Relaxed point defects in SrIn2Se2S2 (Fddd)

Each is one defect in a periodic cell, named by the atoms that it adds and removes. Nearby atoms may have rearranged, and its site needn't be the most stable one. Unless it was free, the lattice is the bulk crystal's, which may come from another functional.

One interstitial In atom (In17S16Se16Sr8, charge +2, atomic moments summing to 0.6 μB), loosely relaxed in r2SCAN+rVV10:
57
Lattice="10.6747 0 -6.6197 10.6747 0 6.6197 0 -10.7793 -6.6197" pbc="T T T"
S 10.62 -8.906 -10.209
Se 14.054 -10.774 -9.928
In 5.323 -9.719 -8.646
In 8.023 -7.434 -8.284
In 15.987 -10.547 -8.189
In 10.908 -5.503 -8.192
In 10.723 -9.717 -7.921
S 10.741 -3.451 -6.828
S 10.451 -7.43 -6.729
Se 7.208 -5.337 -6.661
Se 1.985 -10.778 -6.635
Se 8.736 -10.775 -6.597
Se 14.02 -5.406 -6.644
S 15.953 -8.763 -6.526
S 5.411 -8.912 -6.356
In 16.002 -4.155 -5.453
Sr 18.641 -8.168 -5.218
Sr 2.679 -8.14 -4.974
Sr 13.341 -8.111 -4.981
In 10.699 -0.266 -4.936
In 5.255 -5.178 -4.833
Sr 8.073 -8.165 -4.737
In 10.719 -4.157 -4.496
S 5.363 -7.304 -3.546
S 10.746 -8.768 -3.421
Se 2.046 -5.366 -3.384
Se 7.301 -0.002 -3.358
Se 14.056 -10.769 -3.346
Se 8.755 -5.393 -3.328
Se 12.698 -5.416 -3.302
Se 19.511 -5.335 -3.283
S 16.289 -7.431 -3.206
S 5.403 -3.367 -3.233
S 10.663 -1.994 -3.218
S 15.973 -3.45 -3.121
In 10.717 -6.616 -2.115
In 10.729 -10.551 -1.758
In 15.815 -5.5 -1.754
Sr 2.779 -2.654 -1.665
Sr 8.02 -2.691 -1.669
Sr 13.256 -2.659 -1.664
Sr 18.696 -2.661 -1.662
In 5.32 -6.615 -1.212
S 15.992 -1.915 -0.269
S 10.623 -3.37 -0.1
S 5.382 -1.995 -0.11
Se 19.436 -0.036 -0.053
Se 7.287 -5.395 -0.004
Se 12.656 -0.001 0.021
Se 13.997 -5.365 0.053
S 10.678 -7.305 0.219
In 10.676 -1.236 1.232
In 10.784 -5.177 1.506
In 5.337 -0.27 1.61
In 16.027 -1.232 2.056
Se 7.276 -0.035 3.343
S 10.728 -1.92 3.558

S in place of one Sr atom (In16S17Se16Sr7, charge +2), loosely relaxed in r2SCAN+rVV10:
56
Lattice="10.6747 0 -6.6197 10.6747 0 6.6197 0 -10.7793 -6.6197" pbc="T T T"
S 10.638 -8.865 -10.18
Se 14.025 -10.751 -9.973
Se 7.309 -10.738 -9.845
In 5.307 -9.438 -8.746
In 15.878 -10.466 -8.189
In 10.776 -5.62 -8.18
In 10.779 -9.328 -7.807
S 10.782 -3.448 -6.9
Se 7.361 -5.503 -6.672
Se 1.912 -10.729 -6.642
S 16.053 -8.696 -6.581
Se 14.093 -5.301 -6.597
Se 8.735 -10.599 -6.407
S 5.368 -8.809 -6.405
S 10.866 -7.32 -6.448
In 16.081 -4.101 -5.421
Sr 13.5 -8.01 -5.06
Sr 2.688 -7.966 -5.011
Sr 18.626 -8.056 -4.948
In 5.47 -5.248 -4.929
In 10.675 -0.24 -4.847
In 10.664 -4.167 -4.586
S 8.379 -9.341 -4.427
S 5.345 -7.316 -3.536
S 10.065 -8.914 -3.396
S 16.012 -7.307 -3.45
Se 8.669 -5.384 -3.45
Se 1.983 -5.341 -3.355
Se 14.035 -10.702 -3.335
Se 12.571 -5.458 -3.302
S 5.347 -3.384 -3.323
Se 19.429 -5.443 -3.223
S 10.663 -2.03 -3.208
S 16.063 -3.373 -3.095
In 10.521 -5.959 -1.808
Sr 7.927 -2.812 -1.832
In 10.593 -10.75 -1.671
In 16.077 -5.56 -1.739
Sr 2.795 -2.688 -1.718
Sr 13.324 -2.741 -1.721
Sr 18.708 -2.847 -1.475
In 5.337 -6.514 -1.268
S 16.008 -1.801 -0.264
S 5.402 -2 -0.194
S 10.595 -3.449 -0.148
Se 12.632 -0.007 -0.085
Se 7.329 -5.366 -0.008
Se 14.126 -5.32 -0.015
Se 19.358 -0.07 0.053
S 10.633 -7.256 0.213
In 10.792 -1.309 1.15
In 5.036 -0.173 1.323
In 10.636 -5.155 1.655
In 16.03 -1.182 2.111
Se 7.17 -0.321 3.138
S 10.665 -1.972 3.476

S in place of one Sr atom (In16S17Se16Sr7, charge +4), loosely relaxed in r2SCAN+rVV10:
56
Lattice="10.6747 0 -6.6197 10.6747 0 6.6197 0 -10.7793 -6.6197" pbc="T T T"
In 10.552 -10.733 -11.366
Se 14.055 -10.632 -9.974
S 10.353 -8.745 -9.981
Se 7.176 -10.777 -9.846
In 5.196 -9.531 -8.733
In 10.749 -5.709 -8.264
In 15.955 -10.692 -8.158
In 10.567 -9.56 -7.726
S 10.782 -3.545 -6.917
Se 7.378 -5.475 -6.796
Se 14.014 -5.479 -6.609
S 15.887 -8.904 -6.528
S 10.707 -7.369 -6.491
S 5.486 -8.99 -6.216
In 16.017 -4.267 -5.452
In 5.576 -4.598 -5.226
S 4.102 -7.772 -5.065
Sr 8.225 -8.107 -5.009
Sr 13.247 -8.15 -4.977
Sr 18.485 -8.141 -4.907
In 10.73 -4.145 -4.568
S 5.59 -7.007 -3.765
S 10.638 -8.8 -3.503
S 15.886 -7.462 -3.47
Se 8.695 -5.351 -3.4
Se 19.474 -5.392 -3.395
Se 2.072 -5.594 -3.348
S 10.668 -1.942 -3.339
Se 12.643 -5.393 -3.193
S 5.365 -3.375 -3.197
S 15.942 -3.532 -3.093
In 10.612 -6.655 -2.243
In 16.124 -5.692 -1.883
In 10.412 -10.495 -1.797
Sr 2.719 -2.917 -1.772
Sr 13.17 -2.539 -1.813
Sr 18.773 -2.765 -1.704
Sr 8.056 -2.72 -1.652
In 5.228 -6.764 -1.159
Se 7.274 -5.531 -0.096
S 10.737 -3.504 -0.102
S 5.296 -2.082 -0.098
S 15.835 -2.058 -0.079
Se 12.559 -0.039 -0.005
Se 12.098 -9.169 0.053
S 10.555 -7.504 0.133
Se 14.213 -5.959 0.114
Se 8.631 -0.093 0.09
Se 19.346 -0.113 0.07
In 10.658 -1.333 1.216
In 10.842 -5.238 1.612
In 5.354 -0.567 1.775
In 15.842 -1.152 2.218
Se 7.28 -0.053 3.422
Se 13.864 -0.006 3.537
S 10.748 -1.873 3.605

S in place of one Sr atom (In16S17Se16Sr7, charge -2), loosely relaxed in r2SCAN+rVV10:
56
Lattice="10.6747 0 -6.6197 10.6747 0 6.6197 0 -10.7793 -6.6197" pbc="T T T"
In 10.897 -10.588 -11.416
S 9.946 -8.692 -10.052
S 12.879 -9.412 -9.936
In 5.394 -9.552 -8.761
In 10.684 -5.665 -8.282
In 16.341 -10.537 -8.114
In 10.948 -9.577 -7.987
S 10.693 -3.529 -6.912
Se 1.972 -10.765 -6.71
Se 8.818 -10.749 -6.719
Se 7.237 -5.37 -6.671
Se 19.419 -10.761 -6.628
S 15.875 -8.697 -6.621
S 10.817 -7.436 -6.606
Se 14.049 -5.354 -6.641
S 5.479 -8.801 -6.459
In 16.001 -4.094 -5.449
Sr 8.187 -8.039 -5.1
Sr 18.441 -8.001 -5.13
Sr 13.31 -8.081 -4.954
In 5.242 -5.291 -4.916
In 10.711 -3.991 -4.531
S 5.545 -7.35 -3.563
S 10.698 -8.724 -3.418
S 15.935 -7.375 -3.43
Se 8.736 -5.283 -3.428
Se 19.392 -5.291 -3.357
Se 7.26 -0.033 -3.45
Se 14.068 -10.773 -3.29
Se 1.961 -5.361 -3.344
Se 12.609 -5.339 -3.331
S 10.729 -1.834 -3.274
S 5.312 -3.472 -3.245
Se 14.321 -0.313 -3.236
S 15.969 -3.448 -3.104
In 10.623 -6.552 -2.126
In 15.95 -5.594 -1.756
In 10.671 -10.508 -1.728
Sr 2.662 -2.681 -1.69
Sr 8.048 -2.626 -1.729
Sr 18.736 -2.706 -1.648
Sr 13.226 -2.774 -1.539
In 5.312 -6.523 -1.317
S 16.034 -1.906 -0.252
S 5.369 -1.958 -0.155
Se 7.264 -5.302 -0.06
S 10.597 -3.423 -0.104
Se 14.017 -5.42 -0.037
Se 12.698 -0.101 0.111
S 10.488 -7.304 0.161
In 10.637 -1.258 1.182
In 5.464 -0.105 1.428
In 10.727 -5.261 1.543
In 15.968 -1.312 2.115
Se 7.386 -0.02 3.208
S 10.678 -1.857 3.531

S in place of one Sr atom (In16S17Se16Sr7, charge -4), relaxed in r2SCAN+rVV10:
56
Lattice="10.6747 0 -6.6197 10.6747 0 6.6197 0 -10.7793 -6.6197" pbc="T T T"
S 10.666 -8.898 -10.248
Se 7.217 -10.685 -9.908
Se 14.106 -10.722 -9.908
In 16.118 -10.519 -8.258
In 10.616 -5.647 -8.283
In 10.712 -9.522 -7.876
S 10.666 -3.529 -6.929
Se 19.604 -10.626 -6.846
Se 12.676 -10.722 -6.722
Se 14.014 -5.437 -6.707
Se 7.287 -5.346 -6.707
S 16.126 -8.781 -6.597
S 10.571 -7.381 -6.628
S 5.39 -8.948 -6.488
In 15.931 -4.222 -5.46
Sr 2.597 -8.152 -5.247
Sr 7.994 -8.072 -5.094
Sr 18.644 -8.102 -5.019
In 5.399 -5.166 -4.926
In 10.529 -0.285 -4.899
In 10.663 -4.164 -4.56
S 10.334 -8.89 -3.585
S 5.326 -7.296 -3.619
S 16.127 -7.303 -3.481
Se 1.907 -5.44 -3.403
Se 19.379 -5.274 -3.396
Se 12.72 -5.188 -3.428
Se 8.824 -5.456 -3.316
S 5.471 -3.424 -3.258
S 10.551 -2.02 -3.216
S 16.002 -3.454 -3.135
In 11.039 -6.854 -2.34
In 15.319 -9.288 -2.242
In 15.984 -5.582 -1.795
In 11.203 -10.331 -1.747
Sr 2.765 -2.808 -1.719
Sr 8.025 -2.685 -1.699
Sr 13.261 -2.621 -1.686
Sr 18.769 -2.594 -1.74
S 13.001 -8.402 -1.525
In 5.298 -6.654 -1.247
S 16.112 -1.884 -0.304
S 10.666 -3.231 -0.064
S 5.386 -2.066 -0.143
Se 8.744 -0.004 -0.057
Se 7.255 -5.377 -0.043
Se 14.097 -5.264 0.003
S 10.48 -7.146 0.146
Se 2.02 -0.528 0.303
In 10.757 -1.038 1.256
In 10.654 -5.091 1.479
In 5.251 -0.261 1.481
In 16.161 -1.239 2.061
Se 14.013 -0.305 3.087
Se 7.268 -0.061 3.149
S 10.788 -1.787 3.57

S in place of one Sr atom (In16S17Se16Sr7, charge +1, atomic moments summing to 0.6 μB), loosely relaxed in r2SCAN+rVV10:
56
Lattice="10.6747 0 -6.6197 10.6747 0 6.6197 0 -10.7793 -6.6197" pbc="T T T"
S 10.665 -8.886 -10.195
Se 14.104 -10.777 -10.025
Se 7.264 -10.731 -9.937
In 5.291 -9.455 -8.77
In 15.878 -10.415 -8.19
In 10.74 -5.689 -8.158
In 10.686 -9.468 -7.828
S 10.766 -3.495 -6.915
Se 7.349 -5.464 -6.672
Se 1.933 -10.778 -6.641
S 16.007 -8.671 -6.55
Se 14.07 -5.296 -6.582
S 10.796 -7.42 -6.464
S 5.349 -8.782 -6.443
In 16.07 -4.109 -5.411
Sr 13.415 -8.035 -5.057
Sr 18.626 -8.059 -4.965
Sr 2.69 -8.003 -5.015
In 5.466 -5.23 -4.916
In 10.687 -0.251 -4.859
In 10.665 -4.169 -4.583
S 8.491 -9.128 -4.237
S 5.321 -7.297 -3.529
S 15.983 -7.315 -3.459
Se 8.641 -5.319 -3.44
Se 14.009 -10.717 -3.343
Se 12.549 -5.475 -3.29
Se 1.976 -5.389 -3.312
S 5.343 -3.358 -3.32
Se 19.427 -5.454 -3.24
S 10.703 -2.037 -3.216
S 10.155 -8.743 -3.132
S 16.053 -3.418 -3.086
In 10.478 -6.008 -1.816
Sr 7.959 -2.724 -1.792
In 10.621 -10.758 -1.668
In 16.064 -5.584 -1.734
Sr 2.779 -2.697 -1.72
Sr 13.338 -2.739 -1.711
Sr 18.713 -2.836 -1.533
In 5.311 -6.503 -1.258
S 16.018 -1.786 -0.311
S 10.647 -3.509 -0.158
S 5.413 -1.993 -0.157
Se 8.712 -0.021 -0.055
Se 12.641 -0.029 -0.087
Se 7.315 -5.358 -0.021
Se 14.122 -5.325 0.002
Se 19.37 -0.105 0.053
S 10.63 -7.268 0.234
In 10.695 -1.295 1.074
In 5.241 -0.126 1.36
In 10.669 -5.169 1.664
In 15.99 -1.18 2.063
Se 7.277 -0.074 3.237
S 10.668 -1.944 3.433

S in place of one Sr atom (In16S17Se16Sr7, charge +3, atomic moments summing to 0.7 μB), loosely relaxed in r2SCAN+rVV10:
56
Lattice="10.6747 0 -6.6197 10.6747 0 6.6197 0 -10.7793 -6.6197" pbc="T T T"
In 10.563 -10.75 -11.368
S 10.392 -8.755 -9.991
Se 7.174 -10.725 -9.799
In 5.185 -9.467 -8.676
In 10.744 -5.698 -8.274
In 15.94 -10.68 -8.134
In 10.595 -9.572 -7.732
S 10.768 -3.527 -6.94
Se 7.282 -5.459 -6.794
Se 14.037 -5.494 -6.644
S 15.89 -8.873 -6.522
S 10.721 -7.373 -6.509
S 5.474 -9.144 -6.114
In 16.051 -4.305 -5.499
In 5.379 -4.69 -5.219
Sr 8.209 -8.074 -5.056
Sr 13.26 -8.152 -4.981
Sr 18.488 -8.114 -4.877
S 4.152 -8.042 -4.899
In 10.694 -4.126 -4.598
S 5.593 -7.033 -3.766
S 10.618 -8.801 -3.518
S 15.877 -7.405 -3.419
Se 19.496 -5.387 -3.416
Se 8.692 -5.347 -3.407
Se 2.087 -5.586 -3.328
Se 12.621 -5.394 -3.344
S 10.717 -1.948 -3.323
Se 14.031 -0.021 -3.321
S 15.996 -3.464 -3.19
S 5.396 -3.367 -3.214
Se 13.894 -10.769 -3.073
In 10.634 -6.64 -2.277
In 10.424 -10.484 -1.787
In 15.948 -5.579 -1.836
Sr 2.744 -2.917 -1.787
Sr 18.75 -2.771 -1.68
Sr 8.063 -2.711 -1.675
Sr 13.214 -2.712 -1.673
In 5.26 -6.769 -1.206
Se 7.31 -5.552 -0.13
Se 14.05 -5.467 -0.052
S 10.668 -3.498 -0.092
S 5.332 -2.108 -0.126
S 15.907 -1.987 -0.082
Se 12.115 -9.175 0.029
Se 12.579 -0.062 0.001
S 10.575 -7.501 0.107
Se 8.657 -0.092 0.09
Se 19.349 -0.104 0.081
In 10.661 -1.327 1.226
In 10.888 -5.246 1.602
In 5.38 -0.73 1.846
In 15.886 -1.14 2.233
Se 7.277 -0.012 3.45
S 10.751 -1.862 3.614

S in place of one Sr atom (In16S17Se16Sr7, charge -1, atomic moments summing to 0.7 μB), loosely relaxed in r2SCAN+rVV10:
56
Lattice="10.6747 0 -6.6197 10.6747 0 6.6197 0 -10.7793 -6.6197" pbc="T T T"
S 10.47 -8.904 -10.18
Se 14.134 -10.676 -9.927
S 13.431 -8.577 -9.925
In 5.369 -9.499 -8.78
In 10.694 -5.642 -8.252
In 16.179 -10.522 -8.158
In 10.697 -9.568 -7.866
S 10.683 -3.521 -6.898
Se 7.221 -5.359 -6.679
S 15.975 -8.727 -6.55
S 10.717 -7.413 -6.568
Se 14.046 -5.365 -6.644
S 5.467 -8.767 -6.478
In 15.988 -4.097 -5.438
Sr 8.124 -8.059 -5.054
Sr 13.322 -8.079 -5.001
Sr 18.581 -8.052 -5.029
In 10.727 -0.185 -4.951
In 5.24 -5.237 -4.925
In 10.684 -4.133 -4.546
S 5.553 -7.287 -3.533
S 15.964 -7.342 -3.459
S 10.696 -8.778 -3.442
Se 8.707 -5.357 -3.392
Se 19.429 -5.389 -3.352
Se 7.286 -0.003 -3.397
Se 14.065 -10.755 -3.315
Se 1.98 -5.442 -3.322
Se 12.604 -5.398 -3.315
S 5.332 -3.417 -3.264
S 10.692 -1.976 -3.259
S 15.917 -3.422 -3.102
In 10.62 -6.622 -2.126
In 15.92 -5.585 -1.755
In 10.731 -10.538 -1.747
Sr 2.698 -2.7 -1.692
Sr 8.007 -2.688 -1.705
Sr 18.693 -2.728 -1.699
Sr 13.224 -2.768 -1.567
In 5.338 -6.564 -1.241
S 15.981 -1.878 -0.269
S 10.618 -3.441 -0.097
S 5.34 -1.957 -0.136
Se 19.412 -0.022 -0.064
Se 13.997 -5.398 -0.024
Se 7.274 -5.321 0.007
Se 1.985 -0.037 -0.031
Se 8.726 -0.033 -0.016
Se 12.632 -0.031 -0.027
S 10.528 -7.349 0.168
In 10.663 -1.279 1.173
In 5.351 -0.068 1.413
In 10.768 -5.295 1.531
In 15.989 -1.256 2.093
Se 7.271 -0.034 3.22
S 10.696 -1.892 3.52

S in place of one Sr atom (In16S17Se16Sr7, charge -3, atomic moments summing to 0.6 μB), relaxed in r2SCAN+rVV10:
56
Lattice="10.6747 0 -6.6197 10.6747 0 6.6197 0 -10.7793 -6.6197" pbc="T T T"
S 10.66 -8.877 -10.229
Se 14.109 -10.745 -9.96
Se 7.19 -10.686 -9.903
In 16.092 -10.515 -8.264
In 10.655 -5.616 -8.269
In 10.726 -9.497 -7.852
S 10.717 -3.496 -6.903
Se 19.546 -10.665 -6.791
Se 8.749 -10.774 -6.676
Se 12.679 -10.754 -6.744
Se 14.011 -5.393 -6.711
Se 7.288 -5.346 -6.706
S 16.095 -8.785 -6.593
S 10.597 -7.353 -6.613
S 5.41 -8.92 -6.465
In 15.939 -4.196 -5.47
Sr 2.649 -8.071 -5.15
Sr 7.998 -8.055 -5.094
Sr 18.593 -8.073 -4.99
In 5.399 -5.162 -4.928
In 10.584 -0.229 -4.907
In 10.705 -4.233 -4.562
S 10.386 -8.828 -3.617
S 5.339 -7.282 -3.6
S 16.043 -7.33 -3.474
Se 1.908 -5.391 -3.421
Se 12.707 -5.323 -3.352
Se 19.382 -5.288 -3.362
Se 8.799 -5.437 -3.318
S 5.484 -3.408 -3.27
S 10.613 -2.027 -3.29
S 15.988 -3.467 -3.138
In 15.518 -9.418 -2.233
In 10.912 -6.83 -2.24
In 10.966 -10.391 -1.842
In 15.99 -5.601 -1.8
Sr 2.802 -2.782 -1.78
Sr 8.037 -2.675 -1.71
Sr 13.271 -2.65 -1.712
Sr 18.746 -2.628 -1.718
S 13.011 -8.604 -1.411
In 5.288 -6.65 -1.225
S 16.099 -1.888 -0.326
S 10.655 -3.274 -0.113
S 5.385 -2.034 -0.148
Se 7.258 -5.368 -0.04
Se 14.099 -5.284 -0.002
Se 2.042 -0.282 0.144
S 10.486 -7.179 0.2
In 10.757 -1.099 1.195
In 10.621 -5.082 1.491
In 5.325 -0.241 1.492
In 16.116 -1.244 2.029
Se 14.005 -0.258 3.062
Se 7.297 -0.043 3.193
S 10.757 -1.826 3.531

S in place of one In atom (In15S17Se16Sr8, charge +3), loosely relaxed in r2SCAN+rVV10:
56
Lattice="10.6747 0 -6.6197 10.6747 0 6.6197 0 -10.7793 -6.6197" pbc="T T T"
S 10.667 -9.026 -10.14
Se 7.34 -10.773 -9.96
In 5.378 -9.521 -8.756
In 10.654 -5.776 -8.266
In 15.97 -10.567 -8.21
In 10.678 -9.584 -7.763
Se 2.006 -10.752 -6.68
Se 19.417 -10.775 -6.674
Se 14.092 -5.393 -6.631
S 10.915 -3.568 -6.576
Se 8.729 -10.76 -6.501
S 15.97 -8.81 -6.518
S 10.705 -7.404 -6.5
Se 7.355 -5.336 -6.542
S 5.383 -8.877 -6.411
In 15.887 -4.038 -5.427
Sr 18.681 -8.169 -4.965
Sr 2.68 -8.105 -4.979
Sr 13.364 -8.141 -4.988
In 10.724 -0.237 -5.028
Sr 8.016 -8.093 -4.931
In 5.297 -5.108 -4.93
S 10.585 -4.077 -4.652
S 5.293 -7.275 -3.637
S 10.571 -2.321 -3.551
Se 12.356 -5.129 -3.541
S 10.723 -8.641 -3.393
S 16.024 -7.361 -3.449
Se 7.27 -10.747 -3.287
Se 14.094 -10.748 -3.327
Se 19.392 -5.356 -3.32
Se 1.941 -5.34 -3.282
Se 14.033 -0.047 -3.332
S 5.384 -3.366 -3.237
S 16.04 -3.543 -3.076
Se 8.381 -5.433 -2.566
In 10.683 -6.576 -2.01
In 10.702 -10.46 -1.759
In 16.13 -5.673 -1.704
Sr 2.835 -2.628 -1.748
Sr 18.645 -2.646 -1.69
Sr 13.343 -2.676 -1.561
Sr 7.952 -2.492 -1.583
In 5.196 -6.767 -1.287
Se 7.411 -5.596 -0.374
S 16.008 -1.911 -0.252
Se 14.063 -5.424 -0.105
S 10.615 -3.332 -0.097
S 5.383 -1.971 -0.097
Se 12.636 -0.036 0.034
S 10.717 -7.253 0.31
In 10.688 -1.249 1.297
In 10.693 -5.09 1.585
In 5.341 -0.188 1.595
In 16.045 -1.215 2.08
S 10.724 -1.889 3.663

S in place of one In atom (In15S17Se16Sr8, charge +1), loosely relaxed in r2SCAN+rVV10:
56
Lattice="10.6747 0 -6.6197 10.6747 0 6.6197 0 -10.7793 -6.6197" pbc="T T T"
S 10.649 -9.06 -10.174
In 5.367 -9.569 -8.707
In 15.976 -10.523 -8.201
In 10.687 -5.592 -8.195
In 10.676 -9.53 -7.779
S 10.682 -3.428 -6.792
Se 1.973 -10.762 -6.67
Se 19.385 -10.771 -6.667
Se 8.713 -10.759 -6.577
Se 12.633 -10.774 -6.6
Se 7.295 -5.368 -6.611
Se 14.037 -5.372 -6.61
S 15.966 -8.761 -6.524
S 10.713 -7.359 -6.524
S 5.36 -8.9 -6.369
In 16.027 -4.184 -5.411
Sr 2.662 -8.094 -4.955
Sr 18.627 -8.103 -4.963
In 10.685 -0.306 -5.026
Sr 8.053 -8.052 -4.947
Sr 13.355 -8.059 -4.935
In 5.331 -5.136 -4.896
S 10.688 -4.201 -4.678
S 5.361 -7.263 -3.552
S 10.659 -2.421 -3.604
S 10.692 -8.702 -3.401
S 16.012 -7.415 -3.391
Se 7.263 -10.754 -3.292
Se 14.074 -10.765 -3.303
Se 19.412 -5.373 -3.293
Se 1.936 -5.348 -3.327
Se 7.329 -0.025 -3.321
Se 14.035 -0.033 -3.321
Se 8.733 -5.284 -3.242
Se 12.637 -5.311 -3.206
S 5.364 -3.369 -3.225
S 15.983 -3.528 -3.069
In 10.677 -6.569 -2.065
In 10.672 -10.495 -1.76
In 16.038 -5.651 -1.72
Sr 2.786 -2.669 -1.677
Sr 18.624 -2.671 -1.689
Sr 7.948 -2.67 -1.593
Sr 13.335 -2.7 -1.575
In 5.301 -6.62 -1.207
S 15.99 -1.876 -0.242
S 10.632 -3.322 -0.102
S 5.372 -2.022 -0.068
Se 7.314 -5.417 -0.034
Se 14.055 -5.414 -0.012
S 10.646 -7.258 0.269
In 10.67 -1.208 1.251
In 10.66 -5.106 1.566
In 5.332 -0.245 1.594
In 16.025 -1.216 2.098
S 10.699 -1.881 3.599

S in place of one In atom (In15S17Se16Sr8, charge +2, atomic moments summing to 0.6 μB), loosely relaxed in r2SCAN+rVV10:
56
Lattice="10.6747 0 -6.6197 10.6747 0 6.6197 0 -10.7793 -6.6197" pbc="T T T"
S 10.662 -9.043 -10.147
In 5.388 -9.541 -8.74
In 10.633 -5.665 -8.251
In 15.957 -10.558 -8.192
In 10.69 -9.53 -7.756
S 10.713 -3.441 -6.81
Se 19.402 -10.773 -6.658
Se 1.984 -10.75 -6.676
Se 7.331 -5.354 -6.558
Se 14.08 -5.379 -6.613
Se 8.722 -10.729 -6.532
S 15.95 -8.797 -6.501
S 10.712 -7.347 -6.512
S 5.373 -8.883 -6.399
In 15.89 -4.036 -5.417
Sr 18.691 -8.16 -4.968
Sr 2.659 -8.101 -4.968
In 10.711 -0.282 -5.005
Sr 8.025 -8.071 -4.918
Sr 13.353 -8.078 -4.893
In 5.322 -5.112 -4.892
S 10.661 -4.087 -4.844
S 5.294 -7.289 -3.615
S 10.605 -2.398 -3.632
S 10.672 -8.681 -3.403
S 16.075 -7.383 -3.424
Se 19.378 -5.356 -3.358
Se 7.334 -0.006 -3.354
Se 14.09 -10.755 -3.307
Se 7.26 -10.744 -3.272
Se 1.932 -5.342 -3.301
Se 14.033 -0.045 -3.33
Se 12.667 -5.366 -3.225
S 5.385 -3.362 -3.206
S 16.044 -3.537 -3.069
Se 8.458 -5.431 -2.594
In 10.776 -6.586 -2.018
In 10.673 -10.473 -1.755
In 16.07 -5.673 -1.695
Sr 18.638 -2.656 -1.67
Sr 2.782 -2.639 -1.725
Sr 13.292 -2.711 -1.613
Sr 7.988 -2.505 -1.618
In 5.195 -6.751 -1.272
Se 7.424 -5.593 -0.41
S 15.977 -1.91 -0.251
S 10.606 -3.315 -0.1
S 5.399 -1.973 -0.096
Se 14.072 -5.398 -0.023
Se 12.638 -0.008 0.03
S 10.697 -7.273 0.312
In 10.681 -1.213 1.27
In 10.687 -5.101 1.561
In 5.342 -0.195 1.603
In 16.027 -1.227 2.085
S 10.702 -1.877 3.621

Se in place of one Sr atom (In16S16Se17Sr7, charge +2), loosely relaxed in r2SCAN+rVV10:
56
Lattice="10.6747 0 -6.6197 10.6747 0 6.6197 0 -10.7793 -6.6197" pbc="T T T"
S 10.657 -8.876 -10.198
Se 14.047 -10.773 -9.974
Se 7.321 -10.756 -9.827
In 5.314 -9.458 -8.738
In 15.863 -10.434 -8.168
In 10.725 -5.613 -8.191
In 10.81 -9.347 -7.837
S 10.752 -3.461 -6.882
Se 12.644 -10.777 -6.69
Se 7.338 -5.493 -6.682
Se 1.925 -10.746 -6.63
Se 14.068 -5.31 -6.603
S 16.018 -8.684 -6.545
S 10.79 -7.334 -6.458
Se 8.754 -10.542 -6.434
S 5.388 -8.819 -6.395
In 16.063 -4.127 -5.408
Sr 2.689 -7.99 -5.008
Sr 13.446 -8.02 -5.041
Sr 18.613 -8.061 -4.931
In 5.449 -5.243 -4.932
In 10.667 -0.257 -4.86
In 10.652 -4.186 -4.565
Se 8.433 -9.042 -4.518
S 5.356 -7.316 -3.532
Se 8.64 -5.429 -3.471
S 10.397 -8.861 -3.412
S 15.987 -7.331 -3.441
Se 1.949 -5.357 -3.353
Se 14.047 -10.723 -3.33
Se 12.559 -5.487 -3.295
Se 19.412 -5.421 -3.262
S 5.345 -3.39 -3.318
S 10.65 -2.043 -3.214
S 16.024 -3.41 -3.083
In 10.496 -6.323 -1.979
Sr 7.935 -2.853 -1.818
In 10.605 -10.702 -1.66
In 16.047 -5.58 -1.739
Sr 13.299 -2.752 -1.7
Sr 2.78 -2.694 -1.703
Sr 18.692 -2.834 -1.504
In 5.32 -6.519 -1.255
S 16.02 -1.791 -0.272
S 5.429 -2.012 -0.163
S 10.574 -3.378 -0.129
Se 7.316 -5.383 -0.002
Se 14.102 -5.337 -0.002
Se 19.355 -0.042 0.041
S 10.619 -7.273 0.224
In 10.794 -1.289 1.187
In 5.113 -0.183 1.365
In 10.63 -5.134 1.605
In 16.044 -1.189 2.111
Se 7.217 -0.095 3.188
S 10.659 -1.939 3.513

Se in place of one Sr atom (In16S16Se17Sr7, charge +4), loosely relaxed in r2SCAN+rVV10:
56
Lattice="10.6747 0 -6.6197 10.6747 0 6.6197 0 -10.7793 -6.6197" pbc="T T T"
S 10.645 -8.834 -10.187
Se 7.335 -10.753 -9.861
Se 13.971 -10.764 -9.889
In 5.334 -9.579 -8.662
In 15.895 -10.493 -8.166
In 10.856 -5.611 -8.239
In 10.829 -9.291 -7.818
S 10.819 -3.441 -6.921
Se 1.922 -10.685 -6.663
Se 12.606 -10.767 -6.632
Se 14.107 -5.327 -6.573
Se 8.706 -10.484 -6.482
S 16.088 -8.773 -6.511
S 10.986 -7.273 -6.483
S 5.425 -8.846 -6.323
Se 7.899 -5.916 -5.748
In 16.12 -4.089 -5.495
Sr 13.533 -8.112 -5.078
Sr 18.658 -8.075 -4.948
Sr 2.637 -8.008 -4.947
In 10.695 -0.2 -4.865
In 5.485 -5.359 -4.807
Se 8.075 -9.098 -4.569
In 10.951 -3.995 -4.59
Se 8.73 -5.165 -3.649
S 10.186 -8.877 -3.497
Se 1.963 -5.274 -3.484
S 16.047 -7.462 -3.429
S 5.328 -7.431 -3.434
Se 14.071 -10.776 -3.323
S 5.43 -3.428 -3.301
Se 12.569 -5.575 -3.237
S 10.709 -1.979 -3.184
Se 19.398 -5.473 -3.141
S 16.005 -3.447 -3.12
In 10.435 -6.648 -2.155
In 15.304 -5.61 -2.153
Sr 2.796 -2.696 -1.754
In 10.561 -10.669 -1.668
Sr 7.9 -2.667 -1.725
Sr 13.252 -2.635 -1.564
Sr 18.727 -2.883 -1.47
In 5.341 -6.596 -1.168
S 16.031 -1.867 -0.272
S 5.376 -1.96 -0.19
Se 7.378 -5.37 -0.077
S 10.501 -3.33 -0.119
Se 14.208 -5.315 0.102
Se 19.354 -0.077 0.066
S 10.576 -7.228 0.184
In 10.707 -1.242 1.209
In 4.959 -0.226 1.419
In 10.522 -5.094 1.599
In 16.069 -1.227 2.099
Se 7.132 -0.269 3.166
S 10.615 -1.914 3.528
